Relaxed structures from a DFT study of Mg on Mo's site at the 1/2⟨111⟩ edge dislocation in Mo (Im-3m)

They can include metastable forms and reference structures, such as a clean host or a free molecule. Learned potentials proposed many of the starting structures, and made any amorphous part.

The defect in the dipole's cell (MgMo608), relaxed in PBEsol with the first 427 atoms held:
609
Lattice="39.4671 0 0 0.48 30.9928 -2.5555 0 0 7.6665" pbc="T T T"
Mo 0.737 15.525 -1.279
Mo 3.352 15.666 -1.283
Mo 16.553 15.688 -1.271
Mo 5.978 15.79 -1.285
Mo 13.926 15.808 -1.269
Mo 8.623 15.868 -1.281
Mo 11.278 15.875 -1.274
Mo 29.684 19.533 -1.282
Mo 27.104 19.623 -1.289
Mo 32.266 19.604 -1.273
Mo 24.531 19.795 -1.278
Mo 34.839 19.768 -1.281
Mo 37.435 19.928 -1.289
Mo 21.933 19.953 -1.27
Mo 0.596 20.058 -1.292
Mo 19.305 20.083 -1.265
Mo 3.249 20.169 -1.292
Mo 16.651 20.191 -1.264
Mo 5.921 20.255 -1.288
Mo 8.605 20.305 -1.281
Mo 11.294 20.31 -1.274
Mo 13.979 20.27 -1.267
Mo 27.971 24.166 -1.327
Mo 25.057 24.304 -1.307
Mo 22.265 24.427 -1.293
Mo 37.087 24.398 -1.264
Mo 19.516 24.539 -1.283
Mo 39.84 24.508 -1.276
Mo 3.116 24.606 -1.279
Mo 16.776 24.633 -1.279
Mo 5.853 24.684 -1.278
Mo 8.585 24.732 -1.278
Mo 11.314 24.739 -1.277
Mo 14.043 24.704 -1.277
Mo 28.253 28.445 -1.284
Mo 31.094 28.434 -1.273
Mo 33.944 28.545 -1.273
Mo 25.401 28.574 -1.285
Mo 22.545 28.731 -1.287
Mo 36.798 28.696 -1.271
Mo 39.632 28.833 -1.274
Mo 19.711 28.874 -1.284
Mo 2.982 28.958 -1.275
Mo 16.897 29.002 -1.282
Mo 5.782 29.067 -1.276
Mo 8.563 29.141 -1.276
Mo 14.105 29.103 -1.283
Mo 11.332 29.156 -1.281
Mo 31.349 24.154 -1.236
Mo 34.287 24.279 -1.249
Mo 7.921 9.15 -0.061
Mo 0.536 0.027 -0.001
Mo 17.433 0.123 -0.001
Mo 3.369 0.162 -0.002
Mo 6.193 0.287 -0.003
Mo 14.602 0.259 -0.001
Mo 8.998 0.365 -0.001
Mo 11.792 0.355 -0.001
Mo 37.024 4.211 -0.005
Mo 0.342 4.321 -0.009
Mo 3.151 4.448 -0.015
Mo 6.005 4.602 -0.018
Mo 14.806 4.567 0.015
Mo 11.882 4.737 0
Mo 8.942 4.756 -0.001
Mo 36.887 8.604 0.007
Mo 39.581 8.703 0.005
Mo 2.783 8.817 0
Mo 5.402 8.957 -0.021
Mo 10.372 9.237 0.008
Mo 36.768 13.08 0.011
Mo 39.395 13.207 0.009
Mo 2.541 13.349 0.006
Mo 5.145 13.5 0.004
Mo 7.76 13.626 0.002
Mo 13.021 13.609 -0.001
Mo 10.391 13.67 0
Mo 34.056 17.456 -0.006
Mo 36.662 17.604 -0.008
Mo 39.271 17.75 -0.011
Mo 2.426 17.883 -0.013
Mo 18.353 17.864 0.012
Mo 5.066 17.995 -0.012
Mo 15.719 17.981 0.014
Mo 7.724 18.072 -0.007
Mo 10.396 18.096 0.002
Mo 13.065 18.064 0.01
Mo 28.889 21.777 -0.039
Mo 31.322 21.8 0.047
Mo 26.404 21.953 -0.046
Mo 33.816 21.99 0.031
Mo 23.836 22.123 -0.01
Mo 36.407 22.143 0.001
Mo 21.19 22.253 0.002
Mo 39.064 22.264 -0.007
Mo 2.286 22.367 -0.008
Mo 15.813 22.448 0.007
Mo 18.508 22.36 0.006
Mo 4.986 22.452 -0.007
Mo 7.693 22.509 -0.004
Mo 10.401 22.529 0.001
Mo 13.109 22.507 0.004
Mo 30.154 26.221 -0.002
Mo 27.205 26.314 -0.014
Mo 33.105 26.345 0.016
Mo 24.314 26.489 -0.017
Mo 35.979 26.508 0.014
Mo 21.483 26.634 -0.013
Mo 38.8 26.642 0.008
Mo 2.124 26.756 0.004
Mo 18.688 26.756 -0.007
Mo 4.898 26.854 0.002
Mo 7.657 26.924 0.001
Mo 10.407 26.95 0
Mo 13.156 26.926 -0.003
Mo 15.914 26.857 -0.004
Mo 32.944 30.681 0
Mo 35.763 30.797 -0.001
Mo 38.594 30.931 -0.001
Mo 12.836 9.119 0.058
Mo 4.847 6.682 1.25
Mo 7.726 6.818 1.226
Mo 26.007 24.257 1.242
Mo 36.157 2.006 1.274
Mo 38.969 2.127 1.272
Mo 2.33 2.26 1.269
Mo 5.179 2.408 1.269
Mo 8.033 2.543 1.271
Mo 13.721 2.477 1.281
Mo 10.875 2.571 1.279
Mo 36.044 6.367 1.277
Mo 38.785 6.46 1.275
Mo 2.066 6.567 1.267
Mo 14.068 6.742 1.31
Mo 11.056 6.852 1.3
Mo 35.934 10.801 1.29
Mo 38.594 10.906 1.29
Mo 1.764 11.03 1.288
Mo 4.369 11.178 1.281
Mo 6.945 11.353 1.271
Mo 12.107 11.42 1.286
Mo 9.524 11.462 1.274
Mo 35.846 15.293 1.283
Mo 38.463 15.43 1.279
Mo 1.608 15.573 1.275
Mo 4.225 15.71 1.271
Mo 6.857 15.822 1.271
Mo 14.804 15.772 1.287
Mo 9.509 15.879 1.276
Mo 12.163 15.86 1.284
Mo 30.546 19.54 1.279
Mo 27.963 19.579 1.267
Mo 25.39 19.734 1.272
Mo 33.125 19.651 1.282
Mo 35.701 19.825 1.271
Mo 22.803 19.905 1.283
Mo 20.184 20.042 1.288
Mo 38.308 19.973 1.265
Mo 1.477 20.097 1.264
Mo 4.138 20.201 1.263
Mo 14.872 20.248 1.29
Mo 17.538 20.157 1.291
Mo 6.814 20.276 1.27
Mo 9.502 20.311 1.276
Mo 12.19 20.302 1.284
Mo 29.027 24.149 1.255
Mo 32.351 24.185 1.327
Mo 35.228 24.321 1.302
Mo 23.188 24.387 1.257
Mo 38.007 24.436 1.286
Mo 1.288 24.542 1.279
Mo 20.43 24.503 1.27
Mo 4.029 24.635 1.277
Mo 17.689 24.604 1.276
Mo 6.765 24.704 1.276
Mo 9.495 24.739 1.278
Mo 12.223 24.732 1.278
Mo 14.953 24.684 1.278
Mo 29.2 28.429 1.274
Mo 26.354 28.522 1.272
Mo 32.042 28.46 1.282
Mo 34.896 28.595 1.284
Mo 23.495 28.68 1.269
Mo 37.745 28.743 1.284
Mo 20.653 28.828 1.27
Mo 1.106 28.876 1.282
Mo 3.917 28.997 1.28
Mo 17.833 28.961 1.272
Mo 6.712 29.097 1.28
Mo 12.255 29.145 1.275
Mo 15.033 29.074 1.272
Mo 9.486 29.154 1.278
Mo 37.95 4.246 2.55
Mo 1.275 4.361 2.545
Mo 4.096 4.495 2.539
Mo 6.971 4.659 2.537
Mo 6.254 9.014 2.521
Mo 8.748 9.203 2.507
Mo 34.926 17.504 2.549
Mo 37.531 17.654 2.547
Mo 0.676 17.796 2.544
Mo 3.303 17.923 2.542
Mo 5.95 18.025 2.544
Mo 29.695 21.763 2.547
Mo 27.233 21.879 2.495
Mo 24.703 22.072 2.538
Mo 0.491 22.3 2.548
Mo 3.185 22.398 2.547
Mo 5.887 22.475 2.549
Mo 25.269 26.432 2.539
Mo 22.421 26.589 2.541
Mo 19.617 26.718 2.547
Mo 1.48 0.072 2.554
Mo 4.312 0.206 2.554
Mo 15.544 0.216 2.554
Mo 7.13 0.321 2.553
Mo 12.727 0.331 2.556
Mo 9.93 0.373 2.554
Mo 35.176 4.148 2.552
Mo 12.871 4.684 2.567
Mo 9.923 4.78 2.555
Mo 37.787 8.635 2.562
Mo 1.008 8.739 2.56
Mo 3.665 8.86 2.552
Mo 13.665 9.045 2.599
Mo 11.18 9.222 2.593
Mo 37.646 13.12 2.566
Mo 0.801 13.253 2.564
Mo 3.409 13.399 2.561
Mo 6.015 13.547 2.559
Mo 13.892 13.569 2.553
Mo 8.635 13.652 2.557
Mo 11.269 13.661 2.556
Mo 32.312 17.377 2.552
Mo 19.227 17.82 2.566
Mo 16.6 17.945 2.569
Mo 13.952 18.041 2.567
Mo 8.614 18.086 2.55
Mo 11.287 18.092 2.56
Mo 32.148 21.854 2.614
Mo 34.668 22.046 2.574
Mo 22.076 22.214 2.556
Mo 37.289 22.186 2.553
Mo 19.405 22.326 2.561
Mo 16.712 22.421 2.562
Mo 8.596 22.52 2.553
Mo 11.304 22.526 2.557
Mo 14.012 22.491 2.56
Mo 31.135 26.246 2.554
Mo 28.195 26.261 2.554
Mo 34.071 26.401 2.572
Mo 36.924 26.555 2.568
Mo 39.732 26.682 2.562
Mo 3.05 26.791 2.558
Mo 16.837 26.826 2.55
Mo 5.819 26.882 2.557
Mo 8.574 26.938 2.556
Mo 11.323 26.948 2.554
Mo 14.074 26.907 2.552
Mo 33.881 30.716 2.556
Mo 36.706 30.841 2.555
Mo 39.539 30.976 2.555
Mo 34.292 1.935 3.829
Mo 37.092 2.045 3.829
Mo 0.443 2.17 3.827
Mo 3.277 2.308 3.824
Mo 14.674 2.425 3.839
Mo 6.132 2.458 3.825
Mo 8.98 2.568 3.826
Mo 11.822 2.555 3.837
Mo 36.957 6.397 3.832
Mo 0.233 6.494 3.828
Mo 2.987 6.605 3.816
Mo 5.788 6.724 3.801
Mo 8.73 6.847 3.791
Mo 36.823 10.834 3.845
Mo 39.476 10.945 3.845
Mo 2.636 11.076 3.842
Mo 5.231 11.236 3.833
Mo 7.805 11.399 3.826
Mo 12.967 11.376 3.841
Mo 10.387 11.468 3.835
Mo 34.094 15.213 3.839
Mo 36.719 15.337 3.837
Mo 39.334 15.478 3.833
Mo 2.48 15.62 3.828
Mo 15.679 15.732 3.841
Mo 5.101 15.752 3.825
Mo 7.739 15.848 3.828
Mo 13.045 15.837 3.841
Mo 10.394 15.881 3.835
Mo 28.822 19.548 3.825
Mo 31.406 19.565 3.838
Mo 26.245 19.673 3.825
Mo 33.982 19.707 3.835
Mo 23.668 19.852 3.836
Mo 36.566 19.879 3.825
Mo 21.06 19.999 3.843
Mo 39.184 20.016 3.82
Mo 2.362 20.134 3.819
Mo 18.423 20.121 3.846
Mo 5.028 20.23 3.821
Mo 15.762 20.221 3.846
Mo 7.709 20.293 3.827
Mo 10.398 20.313 3.834
Mo 13.085 20.288 3.841
Mo 30.25 24.149 3.846
Mo 26.979 24.205 3.786
Mo 24.119 24.346 3.808
Mo 21.346 24.466 3.824
Mo 38.925 24.473 3.838
Mo 2.202 24.575 3.833
Mo 18.602 24.572 3.83
Mo 4.942 24.661 3.832
Mo 7.675 24.72 3.832
Mo 10.405 24.741 3.833
Mo 13.133 24.72 3.833
Mo 15.864 24.66 3.832
Mo 30.148 28.426 3.835
Mo 27.305 28.478 3.828
Mo 32.991 28.498 3.837
Mo 24.448 28.627 3.825
Mo 35.848 28.646 3.84
Mo 21.598 28.781 3.825
Mo 38.689 28.789 3.839
Mo 2.045 28.918 3.836
Mo 18.771 28.919 3.827
Mo 4.851 29.034 3.835
Mo 15.964 29.04 3.828
Mo 7.638 29.122 3.835
Mo 13.179 29.128 3.829
Mo 10.409 29.159 3.832
Mo 12.106 6.833 3.881
Mo 33.33 24.232 3.87
Mo 36.161 24.359 3.853
Mo 2.425 0.117 5.11
Mo 5.254 0.248 5.109
Mo 16.488 0.17 5.109
Mo 8.065 0.348 5.109
Mo 13.663 0.298 5.111
Mo 10.86 0.369 5.109
Mo 36.099 4.179 5.106
Mo 38.878 4.283 5.103
Mo 2.211 4.403 5.099
Mo 5.047 4.546 5.093
Mo 13.843 4.626 5.127
Mo 7.948 4.712 5.099
Mo 10.895 4.772 5.108
Mo 38.685 8.668 5.117
Mo 1.898 8.776 5.114
Mo 4.54 8.907 5.101
Mo 7.095 9.082 5.061
Mo 9.574 9.234 5.087
Mo 35.888 13.042 5.121
Mo 38.521 13.163 5.121
Mo 1.672 13.3 5.119
Mo 4.277 13.45 5.115
Mo 14.762 13.523 5.107
Mo 6.886 13.59 5.114
Mo 12.146 13.64 5.111
Mo 9.513 13.667 5.112
Mo 33.185 17.413 5.106
Mo 35.794 17.554 5.105
Mo 38.4 17.703 5.101
Mo 1.55 17.84 5.099
Mo 17.478 17.906 5.124
Mo 4.184 17.96 5.098
Mo 14.837 18.013 5.123
Mo 6.836 18.051 5.101
Mo 9.504 18.094 5.109
Mo 12.177 18.081 5.118
Mo 28.059 21.819 5.053
Mo 30.495 21.768 5.135
Mo 25.558 22.018 5.081
Mo 35.532 22.096 5.119
Mo 22.958 22.17 5.108
Mo 38.174 22.226 5.106
Mo 1.388 22.334 5.103
Mo 20.299 22.291 5.116
Mo 4.085 22.426 5.103
Mo 17.611 22.392 5.118
Mo 6.79 22.494 5.105
Mo 9.499 22.527 5.11
Mo 12.207 22.519 5.113
Mo 14.913 22.471 5.117
Mo 29.181 26.228 5.112
Mo 32.129 26.291 5.121
Mo 26.233 26.372 5.093
Mo 23.365 26.541 5.095
Mo 35.029 26.457 5.126
Mo 37.864 26.6 5.121
Mo 1.196 26.72 5.116
Mo 20.548 26.677 5.101
Mo 3.974 26.824 5.113
Mo 17.761 26.792 5.105
Mo 6.739 26.905 5.112
Mo 9.491 26.947 5.111
Mo 12.239 26.94 5.108
Mo 14.993 26.884 5.107
Mo 32.009 30.654 5.112
Mo 34.821 30.755 5.111
Mo 37.65 30.886 5.111
Mo 12.011 9.179 5.168
Mo 32.975 21.922 5.159
Mo 6.746 6.771 6.35
Mo 35.223 1.969 6.385
Mo 38.03 2.085 6.383
Mo 1.385 2.214 6.382
Mo 4.227 2.357 6.38
Mo 15.628 2.372 6.396
Mo 7.084 2.505 6.384
Mo 12.77 2.521 6.391
Mo 9.927 2.575 6.386
Mo 37.871 6.428 6.387
Mo 1.149 6.53 6.381
Mo 3.913 6.644 6.367
Mo 13.098 6.794 6.433
Mo 9.837 6.851 6.375
Mo 37.71 10.868 6.401
Mo 0.888 10.987 6.401
Mo 3.505 11.125 6.396
Mo 6.089 11.297 6.385
Mo 13.826 11.325 6.396
Mo 8.665 11.438 6.381
Mo 11.248 11.452 6.396
Mo 34.971 15.251 6.394
Mo 37.592 15.383 6.391
Mo 19.165 15.549 -1.275
Mo 26.007 4.089 0.008
Mo 28.746 4.057 0.001
Mo 31.501 4.061 -0.001
Mo 34.254 4.121 -0.004
Mo 23.238 4.175 0.004
Mo 20.459 4.281 0.006
Mo 17.654 4.41 0.012
Mo 26.085 8.506 0.035
Mo 28.77 8.475 0.006
Mo 31.477 8.481 -0.002
Mo 34.185 8.527 0.006
Mo 23.38 8.578 -0.031
Mo 20.667 8.673 0.001
Mo 17.998 8.785 -0.005
Mo 15.366 8.926 0.018
Mo 28.78 12.904 -0.006
Mo 31.459 12.918 0.005
Mo 26.126 12.962 -0.009
Mo 34.121 12.976 0.009
Mo 23.473 13.052 -0.017
Mo 20.845 13.178 -0.014
Mo 18.233 13.32 -0.008
Mo 15.631 13.474 -0.004
Mo 28.802 17.339 -0.002
Mo 26.178 17.433 -0.001
Mo 31.437 17.35 -0.004
Mo 23.574 17.576 0.003
Mo 20.968 17.73 0.007
Mo 30.147 30.625 0
Mo 27.348 30.668 -0.003
Mo 24.532 30.78 0.001
Mo 21.697 30.924 -0.002
Mo 27.823 1.849 1.278
Mo 30.588 1.847 1.276
Mo 25.041 1.93 1.282
Mo 33.364 1.904 1.274
Mo 22.238 2.032 1.284
Mo 19.421 2.17 1.284
Mo 16.579 2.318 1.285
Mo 25.121 6.31 1.278
Mo 27.86 6.264 1.273
Mo 30.579 6.262 1.275
Mo 33.309 6.298 1.277
Mo 22.376 6.393 1.283
Mo 19.643 6.495 1.285
Mo 16.886 6.612 1.296
Mo 27.889 10.703 1.266
Mo 30.571 10.69 1.275
Mo 33.258 10.725 1.285
Mo 22.526 10.847 1.267
Mo 25.2 10.758 1.263
Mo 19.887 10.957 1.267
Mo 17.268 11.093 1.27
Mo 14.681 11.264 1.281
Mo 27.913 15.146 1.269
Mo 30.564 15.123 1.277
Mo 25.268 15.223 1.267
Mo 33.215 15.181 1.283
Mo 22.644 15.362 1.271
Mo 20.035 15.499 1.277
Mo 17.424 15.643 1.284
Mo 29.673 8.472 2.546
Mo 21.564 8.639 2.54
Mo 24.237 8.553 2.507
Mo 27.006 12.935 2.545
Mo 24.346 13.023 2.535
Mo 21.723 13.13 2.541
Mo 19.101 13.273 2.545
Mo 18.378 0.074 2.554
Mo 24.154 4.14 2.555
Mo 26.917 4.076 2.558
Mo 29.667 4.05 2.556
Mo 32.417 4.077 2.553
Mo 21.394 4.247 2.562
Mo 18.589 4.363 2.565
Mo 15.763 4.511 2.571
Mo 26.944 8.494 2.573
Mo 32.378 8.492 2.561
Mo 35.09 8.55 2.56
Mo 18.883 8.746 2.554
Mo 16.236 8.875 2.562
Mo 29.676 12.905 2.554
Mo 32.348 12.93 2.561
Mo 35.006 13.008 2.566
Mo 16.498 13.421 2.551
Mo 29.683 17.334 2.554
Mo 27.051 17.39 2.554
Mo 24.442 17.528 2.558
Mo 21.839 17.678 2.561
Mo 28.282 30.644 2.554
Mo 31.074 30.637 2.556
Mo 25.473 30.74 2.554
Mo 22.642 30.875 2.555
Mo 28.74 1.846 3.833
Mo 25.97 1.898 3.837
Mo 31.512 1.859 3.829
Mo 23.176 1.996 3.838
Mo 20.361 2.123 3.84
Mo 17.53 2.268 3.84
Mo 26.05 6.255 3.81
Mo 28.763 6.261 3.828
Mo 31.487 6.271 3.833
Mo 34.221 6.317 3.832
Mo 23.316 6.388 3.846
Mo 20.552 6.453 3.832
Mo 17.811 6.575 3.848
Mo 28.78 10.692 3.825
Mo 31.465 10.695 3.837
Mo 34.152 10.748 3.841
Mo 23.435 10.789 3.828
Mo 26.106 10.769 3.796
Mo 20.764 10.925 3.816
Mo 18.139 11.042 3.826
Mo 15.538 11.205 3.831
Mo 28.792 15.123 3.827
Mo 31.449 15.135 3.834
Mo 26.145 15.19 3.823
Mo 23.517 15.312 3.824
Mo 20.903 15.454 3.831
Mo 18.295 15.595 3.837
Mo 15.014 6.694 3.859
Mo 19.326 0.028 5.109
Mo 25.082 4.109 5.114
Mo 27.841 4.056 5.118
Mo 30.582 4.054 5.11
Mo 33.336 4.097 5.108
Mo 22.309 4.204 5.11
Mo 19.528 4.322 5.119
Mo 16.71 4.458 5.126
Mg 25.162 8.527 5.105
Mo 27.919 8.482 5.112
Mo 30.572 8.473 5.111
Mo 33.289 8.508 5.114
Mo 22.411 8.61 5.097
Mo 35.986 8.576 5.118
Mo 19.776 8.707 5.104
Mo 17.108 8.829 5.113
Mo 14.514 8.982 5.138
Mo 27.898 12.924 5.107
Mo 30.567 12.907 5.112
Mo 25.234 12.994 5.096
Mo 33.236 12.951 5.119
Mo 22.59 13.101 5.091
Mo 19.972 13.224 5.099
Mo 17.365 13.371 5.104
Mo 30.558 17.333 5.109
Mo 27.926 17.36 5.109
Mo 25.309 17.475 5.112
Mo 22.706 17.628 5.116
Mo 20.1 17.772 5.119
Mo 29.213 30.632 5.112
Mo 26.41 30.698 5.108
Mo 23.587 30.828 5.111
Mo 20.748 30.969 5.11
Mo 29.668 1.84 6.387
Mo 26.896 1.871 6.392
Mo 32.436 1.88 6.385
Mo 24.111 1.962 6.393
Mo 21.306 2.082 6.394
Mo 18.476 2.217 6.396
Mo 24.193 6.3 6.415
Mo 26.927 6.3 6.377
Mo 29.675 6.252 6.392
Mo 32.397 6.283 6.386
Mo 35.135 6.34 6.389
Mo 21.469 6.427 6.395
Mo 18.73 6.534 6.396
Mo 15.955 6.653 6.413
Mo 26.969 10.69 6.367
Mo 29.678 10.696 6.39
Mo 32.362 10.706 6.391
Mo 24.295 10.819 6.395
Mo 35.046 10.774 6.4
Mo 21.646 10.879 6.377
Mo 19.012 10.998 6.376
Mo 16.402 11.146 6.385
Mo 29.681 15.121 6.384
Mo 27.027 15.164 6.379
Mo 32.333 15.154 6.392
Mo 24.393 15.266 6.379
Mo 21.777 15.401 6.384

The defect in the perfect supercell (MgMo215), relaxed in PBEsol with the first 40 atoms held:
216
Lattice="21.6841 0 0 10.8421 19.9182 3.8332 0 0 7.6665" pbc="T T T"
Mo 13.553 0 0
Mo 14.456 0 2.556
Mo 14.456 8.853 2.556
Mo 9.035 13.279 2.556
Mo 11.746 13.279 2.556
Mo 14.456 13.279 2.556
Mo 17.167 13.279 2.556
Mo 13.553 2.213 3.833
Mo 13.553 6.639 3.833
Mo 13.553 11.066 3.833
Mo 21.684 15.492 3.833
Mo 24.395 15.492 3.833
Mo 27.105 15.492 3.833
Mo 12.649 0 5.111
Mo 12.649 8.853 5.111
Mo 9.939 13.279 5.111
Mo 12.649 13.279 5.111
Mo 15.36 13.279 5.111
Mo 18.07 13.279 5.111
Mo 23.491 17.705 5.111
Mo 26.202 17.705 5.111
Mo 11.746 11.066 6.389
Mo 14.456 11.066 6.389
Mo 19.877 15.492 6.389
Mo 22.588 15.492 6.389
Mo 25.298 15.492 6.389
Mo 28.009 15.492 6.389
Mo 13.553 8.853 7.667
Mo 10.842 13.279 7.667
Mo 13.553 13.279 7.667
Mo 16.263 13.279 7.667
Mo 24.395 17.705 7.667
Mo 12.649 11.066 8.944
Mo 15.36 11.066 8.944
Mo 20.781 15.492 8.944
Mo 23.491 15.492 8.944
Mo 26.202 15.492 8.944
Mo 28.912 15.492 8.944
Mo 22.588 17.705 10.222
Mo 25.298 17.705 10.222
Mo 8.131 0 0
Mo 10.842 0 0.001
Mo 16.263 0.001 0
Mo 18.975 0 0.001
Mo 1.791 2.171 1.304
Mo 4.501 2.235 1.268
Mo 7.234 2.202 1.284
Mo 9.937 2.215 1.276
Mo 12.652 2.212 1.278
Mo 15.358 2.213 1.279
Mo 18.072 2.215 1.276
Mo 20.777 2.213 1.282
Mo 7.234 6.646 1.284
Mo 12.652 6.641 1.278
Mo 15.358 6.641 1.279
Mo 18.072 6.64 1.277
Mo 20.777 6.641 1.281
Mo 23.476 6.679 1.302
Mo 22.606 4.426 2.532
Mo 0.903 0.001 2.555
Mo 6.319 0.004 2.558
Mo 11.745 0.001 2.554
Mo 17.166 -0.001 2.556
Mo 19.878 0 2.555
Mo 3.638 4.425 2.6
Mo 6.325 4.427 2.564
Mo 9.034 4.425 2.554
Mo 11.746 4.426 2.557
Mo 14.455 4.426 2.556
Mo 17.169 4.427 2.553
Mo 19.876 4.428 2.564
Mo 6.32 8.848 2.556
Mo 9.037 8.854 2.558
Mo 11.745 8.852 2.555
Mo 17.166 8.854 2.556
Mo 19.878 8.855 2.553
Mo 22.588 8.852 2.554
Mo 25.304 8.857 2.561
Mo 22.587 13.279 2.556
Mo 28.008 13.278 2.557
Mo 2.71 2.207 3.835
Mo 5.431 2.207 3.831
Mo 8.133 2.212 3.832
Mo 10.843 2.213 3.833
Mo 16.263 2.214 3.834
Mo 18.973 2.213 3.835
Mo 21.676 2.209 3.839
Mo 5.43 6.643 3.829
Mo 8.133 6.64 3.833
Mo 10.843 6.639 3.833
Mo 16.262 6.64 3.833
Mo 18.973 6.64 3.835
Mo 21.675 6.646 3.837
Mo 24.396 6.646 3.833
Mo 8.132 11.066 3.833
Mo 10.843 11.065 3.834
Mo 16.262 11.066 3.833
Mo 18.974 11.067 3.834
Mo 21.681 11.073 3.836
Mo 24.395 11.062 3.833
Mo 27.108 11.072 3.832
Mo 10.842 15.492 3.834
Mo 13.554 15.492 3.834
Mo 16.263 15.491 3.834
Mo 18.973 15.492 3.835
Mo 29.816 15.493 3.833
Mo 13.553 19.911 3.835
Mo 16.267 19.912 3.841
Mo 4.518 0.001 5.113
Mo 9.939 -0.001 5.111
Mo 15.36 0.001 5.112
Mo 18.069 -0.002 5.11
Mo 20.786 0.004 5.112
Mo 4.499 4.427 5.136
Mo 7.23 4.425 5.104
Mo 9.937 4.426 5.114
Mo 12.651 4.426 5.111
Mo 15.359 4.426 5.11
Mo 18.072 4.428 5.114
Mo 20.781 4.426 5.104
Mo 23.467 4.428 5.068
Mo 20.787 8.849 5.11
Mo 7.228 8.853 5.113
Mo 9.94 8.854 5.111
Mo 15.361 8.852 5.113
Mo 18.068 8.856 5.108
Mo 23.483 8.858 5.105
Mo 26.202 8.852 5.113
Mo 7.229 13.28 5.112
Mo 20.781 13.278 5.11
Mo 23.493 13.283 5.112
Mo 26.201 13.279 5.111
Mo 9.94 17.706 5.114
Mo 12.65 17.707 5.112
Mo 15.361 17.704 5.11
Mo 18.074 17.703 5.111
Mo 20.781 17.704 5.111
Mo 28.912 17.705 5.112
Mo 3.63 2.174 6.366
Mo 6.329 2.212 6.386
Mo 9.034 2.213 6.39
Mo 11.748 2.212 6.388
Mo 14.454 2.212 6.388
Mo 17.168 2.216 6.392
Mo 19.872 2.207 6.384
Mo 22.605 2.234 6.402
Mo 6.328 6.64 6.386
Mo 9.034 6.638 6.391
Mo 11.748 6.64 6.388
Mo 14.454 6.641 6.388
Mo 17.168 6.637 6.391
Mo 22.605 6.618 6.4
Mo 19.872 6.651 6.383
Mo 25.314 6.682 6.364
Mo 6.324 11.066 6.387
Mo 9.036 11.066 6.388
Mo 17.167 11.067 6.389
Mo 19.874 11.068 6.39
Mo 22.587 11.067 6.39
Mo 25.298 11.064 6.388
Mo 9.034 15.491 6.388
Mo 11.746 15.492 6.39
Mo 14.454 15.488 6.388
Mo 17.167 15.493 6.39
Mo 14.464 19.913 6.396
Mo 19.879 19.915 6.392
Mg 2.711 4.426 7.668
Mo 5.473 4.425 7.672
Mo 8.13 4.426 7.668
Mo 10.848 4.426 7.667
Mo 13.553 4.426 7.667
Mo 16.258 4.427 7.667
Mo 18.976 4.428 7.666
Mo 21.632 4.428 7.662
Mo 5.426 8.857 7.673
Mo 8.131 8.853 7.667
Mo 10.842 8.852 7.667
Mo 16.263 8.853 7.666
Mo 18.974 8.853 7.667
Mo 21.68 8.859 7.66
Mo 24.394 8.86 7.666
Mo 8.131 13.278 7.667
Mo 18.974 13.279 7.665
Mo 21.684 13.28 7.666
Mo 24.394 13.279 7.667
Mo 27.105 13.279 7.666
Mo 10.84 17.7 7.669
Mo 13.553 17.709 7.667
Mo 16.266 17.698 7.664
Mo 18.974 17.704 7.667
Mo 21.686 17.705 7.667
Mo 27.105 17.706 7.666
Mo 29.816 17.705 7.668
Mo 4.5 6.619 8.932
Mo 9.938 6.637 8.942
Mo 7.231 11.068 8.944
Mo 9.94 11.066 8.945
Mo 18.069 11.067 8.945
Mo 20.782 11.065 8.946
Mo 23.491 11.065 8.945
Mo 26.202 11.068 8.943
Mo 9.939 15.493 8.944
Mo 12.65 15.489 8.946
Mo 15.36 15.492 8.944
Mo 18.071 15.49 8.946
Mo 12.643 19.914 8.94
Mo 18.069 19.916 8.947
Mo 19.876 13.281 10.221
Mo 25.297 13.282 10.22
Mo 11.745 17.703 10.224
Mo 14.456 17.706 10.222
Mo 17.165 17.706 10.221
Mo 19.878 17.704 10.221
Mo 28.008 17.705 10.222
Mo 30.717 17.703 10.223
Mo 32.521 19.913 11.495
